Relaxed structures: Fm-3m BaO(100) on I4/mmm Nd2O2Te(102)

4 cells of BaO(100) on 1 of Nd2O2Te(102), with [011] along [010]; the film is strained by +3.7% and −2.6% in the plane and −0.3% along its normal. The learned potential PET-MAD placed the film on the substrate, for up to three pairs of terminations. DFT then relaxed up to 6 Å on each side of the interface, with the rest of the substrate held and the rest of the film rigid, and the same atoms of each slab alone.

The interface (28 Ba, 22 Nd, 50 O and 11 Te atoms), relaxed in r2SCAN+rVV10:
111
Lattice="4.0456 0 0 0 15.1958 0 0 0 50.4" pbc="T T F"
Nd 2.021 13.281 6.656
O 4.043 14.238 7.046
Te 4.045 10.634 7.104
O 0.002 6.826 7.194
Nd 2.023 7.827 7.732
Nd 0 4.761 8.346
Te 2.018 2.063 8.856
O 2.023 5.813 8.915
O 2.022 13.443 8.885
Nd 4.044 14.524 9.447
Nd 2.021 11.341 10.024
Te 4.045 8.583 10.604
O 4.045 12.415 10.63
O 0.001 4.803 10.659
Nd 2.022 5.822 11.322
Nd 4.045 2.685 11.736
O 2.023 3.74 12.406
O 2.023 11.338 12.406
Te 2.023 15.137 12.406
Nd 0 12.325 13.026
Nd 2.023 9.275 13.498
O 0 2.663 14.118
Te 0 6.462 14.118
O 0 10.261 14.118
Nd 2.023 3.65 14.738
Nd 0 0.6 15.21
O 2.023 1.586 15.83
O 2.023 9.184 15.83
Te 2.023 12.983 15.83
Nd 0 10.17 16.451
Nd 2.023 7.121 16.922
O 0 0.509 17.542
Te 0 4.308 17.542
O 0 8.107 17.542
Nd 2.023 1.496 18.163
Nd 0 13.642 18.634
O 2.023 7.03 19.255
Te 2.023 10.829 19.255
O 2.023 14.628 19.255
Nd 4.045 8.038 19.84
Nd 2.02 4.912 20.338
O 4.043 5.952 20.902
Te 4.045 2.23 20.952
O 0.003 13.555 20.968
Nd 2.026 14.625 21.562
Nd 0.007 11.541 22.165
O 2.017 4.981 22.729
O 2.03 12.527 22.674
Te 2.033 8.702 22.924
Nd 4.042 6.027 23.137
Te 0.005 0.141 24.194
Nd 2.003 3.148 24.29
O 0.012 11.665 24.55
O 4.028 4.245 24.623
Nd 2.033 12.683 24.955
Ba 0.082 9.433 26.144
O 2.007 3.103 26.663
O 2.03 11.133 26.84
Ba 3.913 5.442 27.001
O 1.867 7.119 27.098
Ba 4.022 1.47 27.218
O 2.02 14.476 27.483
Ba 4.039 12.945 27.598
Ba 1.948 7.387 29.666
O 3.999 5.293 29.773
O 4.013 1.616 29.911
Ba 1.975 3.555 29.912
Ba 2.004 10.956 29.916
O 4.016 9.249 29.988
Ba 1.997 14.938 30.037
O 4.017 12.966 30.06
Ba 4.008 1.565 32.661
O 1.985 3.464 32.661
Ba 4.008 5.364 32.661
O 1.985 7.263 32.661
Ba 4.008 9.163 32.661
O 1.985 11.062 32.661
Ba 4.008 12.962 32.661
O 1.985 14.861 32.661
O 4.008 1.565 35.413
Ba 1.985 3.464 35.413
O 4.008 5.364 35.413
Ba 1.985 7.263 35.413
O 4.008 9.163 35.413
Ba 1.985 11.062 35.413
O 4.008 12.962 35.413
Ba 1.985 14.861 35.413
Ba 4.008 1.565 38.164
O 1.985 3.464 38.164
Ba 4.008 5.364 38.164
O 1.985 7.263 38.164
Ba 4.008 9.163 38.164
O 1.985 11.062 38.164
Ba 4.008 12.962 38.164
O 1.985 14.861 38.164
Ba 1.987 3.47 40.931
Ba 1.987 7.269 40.931
Ba 1.987 11.068 40.931
Ba 1.987 14.867 40.931
O 3.998 1.571 40.991
O 3.998 5.37 40.991
O 3.998 9.169 40.991
O 3.998 12.968 40.991
O 1.98 3.457 43.509
O 1.98 7.256 43.509
O 1.98 11.055 43.509
O 1.98 14.854 43.509
Ba 4.006 1.565 43.643
Ba 4.006 5.364 43.643
Ba 4.006 9.163 43.643
Ba 4.006 12.962 43.643

The strained slab of Fm-3m BaO(100) alone (28 Ba and 28 O atoms), relaxed in r2SCAN+rVV10:
56
Lattice="4.0456 0 0 0 15.1958 0 0 0 30.24" pbc="T T F"
Ba 4.014 1.573 6.896
Ba 4.014 5.372 6.896
Ba 4.014 9.171 6.896
Ba 4.014 12.97 6.896
O 1.989 3.471 7.029
O 1.989 7.27 7.029
O 1.989 11.069 7.029
O 1.989 14.868 7.029
O 4.013 1.575 9.529
O 4.013 5.374 9.529
O 4.013 9.173 9.529
O 4.013 12.972 9.529
Ba 1.991 3.472 9.607
Ba 1.991 7.271 9.607
Ba 1.991 11.07 9.607
Ba 1.991 14.869 9.607
Ba 4.015 1.572 12.369
O 1.992 3.472 12.369
Ba 4.015 5.371 12.369
O 1.992 7.271 12.369
Ba 4.015 9.17 12.369
O 1.992 11.07 12.369
Ba 4.015 12.969 12.369
O 1.992 14.869 12.369
O 4.015 1.572 15.12
Ba 1.992 3.472 15.12
O 4.015 5.371 15.12
Ba 1.992 7.271 15.12
O 4.015 9.17 15.12
Ba 1.992 11.07 15.12
O 4.015 12.969 15.12
Ba 1.992 14.869 15.12
Ba 4.015 1.572 17.871
O 1.992 3.472 17.871
Ba 4.015 5.371 17.871
O 1.992 7.271 17.871
Ba 4.015 9.17 17.871
O 1.992 11.07 17.871
Ba 4.015 12.969 17.871
O 1.992 14.869 17.871
Ba 1.994 3.478 20.638
Ba 1.994 7.276 20.638
Ba 1.994 11.075 20.638
Ba 1.994 14.874 20.638
O 4.006 1.579 20.698
O 4.006 5.378 20.698
O 4.006 9.177 20.698
O 4.006 12.976 20.698
O 1.987 3.465 23.216
O 1.987 7.264 23.216
O 1.987 11.063 23.216
O 1.987 14.862 23.216
Ba 4.013 1.572 23.35
Ba 4.013 5.371 23.35
Ba 4.013 9.17 23.35
Ba 4.013 12.969 23.35
